Relaxed structures from a DFT study of rutile TiO2; (111) film at -1% biaxial strain

They can include metastable forms, forms that only their symmetry keeps from distorting, and reference structures, such as a clean host or a free molecule. Many lattices were held, and may come from another functional. Learned potentials proposed many of the starting structures, and made any amorphous part.

A crystal, started in the rutile structure (TiO2), relaxed in PBEsol while clamped as a (111) film:
{"group": "C2/m", "cell": {"a": 13.338, "b": 6.431, "c": 6.466, "beta": 118.07}, "sites": [["O", "4i", 0.0006, 0, 0.3046], ["O", "4i", 0.0012, 0.5, 0.8051], ["O", "4i", 0.2491, 0.5, 0.4457], ["O", "4i", 0.2492, 0, 0.9444], ["O", "8j", 0.125, 0.1959, 0.1251], ["O", "8j", 0.125, 0.3041, 0.6249], ["Ti", "2a", 0, 0, 0], ["Ti", "2d", 0, 0.5, 0.5], ["Ti", "4i", 0.1249, 0, 0.62], ["Ti", "4i", 0.125, 0.5, 0.1298], ["Ti", "4i", 0.25, 0.5, 0.7567]]}

A crystal, started in the rutile structure (TiO2), relaxed in r2SCAN+rVV10 while clamped as a (111) film:
{"group": "C2/m", "cell": {"a": 6.452, "b": 6.418, "c": 2.954, "beta": 90.92}, "sites": [["O", "4h", 0, 0.196, 0.5], ["O", "4i", 0.1961, 0.5, 0.0034], ["Ti", "2a", 0, 0, 0], ["Ti", "2d", 0, 0.5, 0.5]]}
